Relaxed structures: R-3m Bi(01-12) on P42/m PdS(001)

4 cells of Bi(01-12) on 2 of PdS(001), with [2-1-10] along [110]; the film is strained by +0.8% and −4.9% in the plane and +1.5% along its normal. The learned potential PET-MAD placed the film on the substrate, for up to three pairs of terminations. DFT then relaxed up to 6 Å on each side of the interface, with the rest of the substrate held and the rest of the film rigid, and the same atoms of each slab alone.

The interface (Bi32Pd56S56), relaxed in r2SCAN+rVV10:
144
Lattice="6.4478 6.4478 0 -6.4478 6.4478 0 0 0 48" pbc="T T F"
Pd -2.421 5.807 7.152
Pd 3.247 3.256 7.512
Pd -3.042 3.174 7.567
S -0.838 4.191 7.575
S 2.305 5.372 7.742
S 4.331 7.507 7.842
S -4.455 5.189 7.87
Pd 0.211 6.353 7.903
Pd -0.005 0.051 7.97
S -1.879 7.766 8.022
S 1.319 1.99 8.129
S 1.331 8.425 8.134
S -1.201 10.928 8.127
Pd 0.001 3.245 9.568
Pd -3.1 4.891 9.747
Pd 3.51 4.945 9.712
Pd 3.013 7.947 9.743
Pd 0.03 9.654 9.65
Pd -3.446 8.016 9.768
S -1.254 4.435 11.14
S 1.186 2.03 11.192
S 1.229 8.422 11.218
S -1.199 10.885 11.211
Pd -0.014 6.425 11.351
Pd -6.44 6.451 11.375
S -4.461 5.212 11.535
S 1.987 5.209 11.489
S -1.981 7.683 11.527
S 4.48 7.674 11.524
Pd -1.661 3.022 13.014
Pd 1.661 3.426 13.014
Pd -3.224 6.448 13.014
Pd 3.224 6.448 13.014
Pd -1.661 9.47 13.014
Pd 1.661 9.874 13.014
S -4.464 5.201 14.529
S 1.984 5.201 14.529
S -1.984 7.695 14.529
S 4.464 7.695 14.529
Pd 0 0 14.668
Pd 0 6.448 14.668
S 1.247 1.984 14.807
S -1.247 4.464 14.807
S 1.247 8.431 14.807
S -1.247 10.912 14.807
Pd 0 3.224 16.322
Pd -3.022 4.787 16.322
Pd 3.426 4.787 16.322
Pd -3.426 8.108 16.322
Pd 3.022 8.108 16.322
Pd 0 9.672 16.322
S 1.247 1.984 17.837
S -1.247 4.464 17.837
S 1.247 8.431 17.837
S -1.247 10.912 17.837
Pd 0 0 17.976
Pd 0 6.448 17.976
S -4.464 5.201 18.115
S 1.984 5.201 18.115
S -1.984 7.695 18.115
S 4.464 7.695 18.115
Pd -1.661 3.022 19.63
Pd 1.661 3.426 19.63
Pd -3.224 6.448 19.63
Pd 3.224 6.448 19.63
Pd -1.661 9.47 19.63
Pd 1.661 9.874 19.63
S -4.464 5.201 21.145
S 1.984 5.201 21.145
S -1.984 7.695 21.145
S 4.464 7.695 21.145
Pd 0 0 21.284
Pd 0 6.448 21.284
S 1.247 1.984 21.423
S -1.247 4.464 21.423
S 1.247 8.431 21.423
S -1.247 10.912 21.423
Pd 0 3.224 22.938
Pd -3.022 4.787 22.938
Pd 3.426 4.787 22.938
Pd -3.426 8.108 22.938
Pd 3.022 8.108 22.938
Pd 0 9.672 22.938
S -1.235 4.494 24.436
S -1.236 10.942 24.418
S 1.253 2.005 24.479
S 1.249 8.439 24.476
Pd -0.003 0.026 24.585
Pd 0.006 6.46 24.575
S -4.48 5.181 24.716
S 1.991 5.21 24.724
S -1.98 7.694 24.715
S 4.465 7.737 24.735
Pd -1.68 3.119 26.247
Pd -3.291 6.499 26.231
Pd 3.168 6.54 26.247
Pd -1.639 9.504 26.192
Pd 1.577 3.472 26.294
Pd 1.559 9.88 26.308
S -4.685 5.32 27.648
S 1.778 5.347 27.676
S -2.088 7.803 27.69
S 4.312 7.862 27.749
Pd -0.155 0.156 27.775
Pd -0.156 6.553 27.833
S -1.55 11.165 27.775
S -1.461 4.602 28.025
S 1.129 2.127 28.167
S 1.002 8.601 28.227
Pd -3.361 8.162 29.64
Pd -0.277 3.326 29.672
Pd 2.909 8.157 29.662
Bi -4.584 5.698 30.215
Bi -1.745 10.36 30.226
Bi 1.933 5.525 30.288
Bi 5.155 7.18 30.94
Bi -1.333 6.945 31.023
Bi -2.236 3.947 31.388
Bi 1.136 8.88 31.608
Bi 1.427 2.441 31.665
Bi 4.757 7.455 34.045
Bi -1.738 7.483 34.089
Bi 1.571 4.346 34.26
Bi 1.503 10.769 34.33
Bi 1.696 7.408 34.35
Bi -1.541 10.559 34.432
Bi -1.488 4.091 34.482
Bi -4.777 7.364 34.517
Bi 1.72 4.076 37.547
Bi -1.503 7.3 37.547
Bi 4.944 7.3 37.547
Bi 1.72 10.524 37.547
Bi -1.667 4.243 37.722
Bi -4.891 7.466 37.722
Bi 1.557 7.466 37.722
Bi -1.667 10.69 37.722
Bi 1.603 4.219 40.59
Bi -1.621 7.443 40.59
Bi 4.827 7.443 40.59
Bi 1.603 10.667 40.59
Bi -1.419 4.015 40.873
Bi -4.643 7.239 40.873
Bi 1.805 7.239 40.873
Bi -1.418 10.463 40.873

The strained slab of R-3m Bi(01-12) alone (Bi32), relaxed in r2SCAN+rVV10:
32
Lattice="6.4478 6.4478 0 -6.4478 6.4478 0 0 0 23.04" pbc="T T F"
Bi 1.696 4.049 6.527
Bi -1.528 7.273 6.527
Bi 4.92 7.273 6.527
Bi 1.696 10.497 6.527
Bi -1.737 4.256 6.992
Bi -4.961 7.48 6.992
Bi 1.487 7.48 6.991
Bi -1.737 10.704 6.992
Bi 1.521 4.225 9.6
Bi -1.703 7.449 9.6
Bi 4.745 7.449 9.6
Bi 1.521 10.673 9.6
Bi -1.523 4.046 10.04
Bi -4.747 7.27 10.04
Bi 1.701 7.27 10.04
Bi -1.523 10.494 10.04
Bi 1.65 4.105 13.152
Bi -1.573 7.329 13.152
Bi 4.874 7.329 13.152
Bi 1.65 10.553 13.152
Bi -1.737 4.271 13.327
Bi -4.961 7.495 13.327
Bi 1.487 7.495 13.327
Bi -1.737 10.719 13.327
Bi 1.533 4.248 16.195
Bi -1.691 7.472 16.195
Bi 4.757 7.472 16.195
Bi 1.533 10.696 16.195
Bi -1.488 4.044 16.479
Bi -4.713 7.268 16.479
Bi 1.735 7.268 16.479
Bi -1.489 10.492 16.479
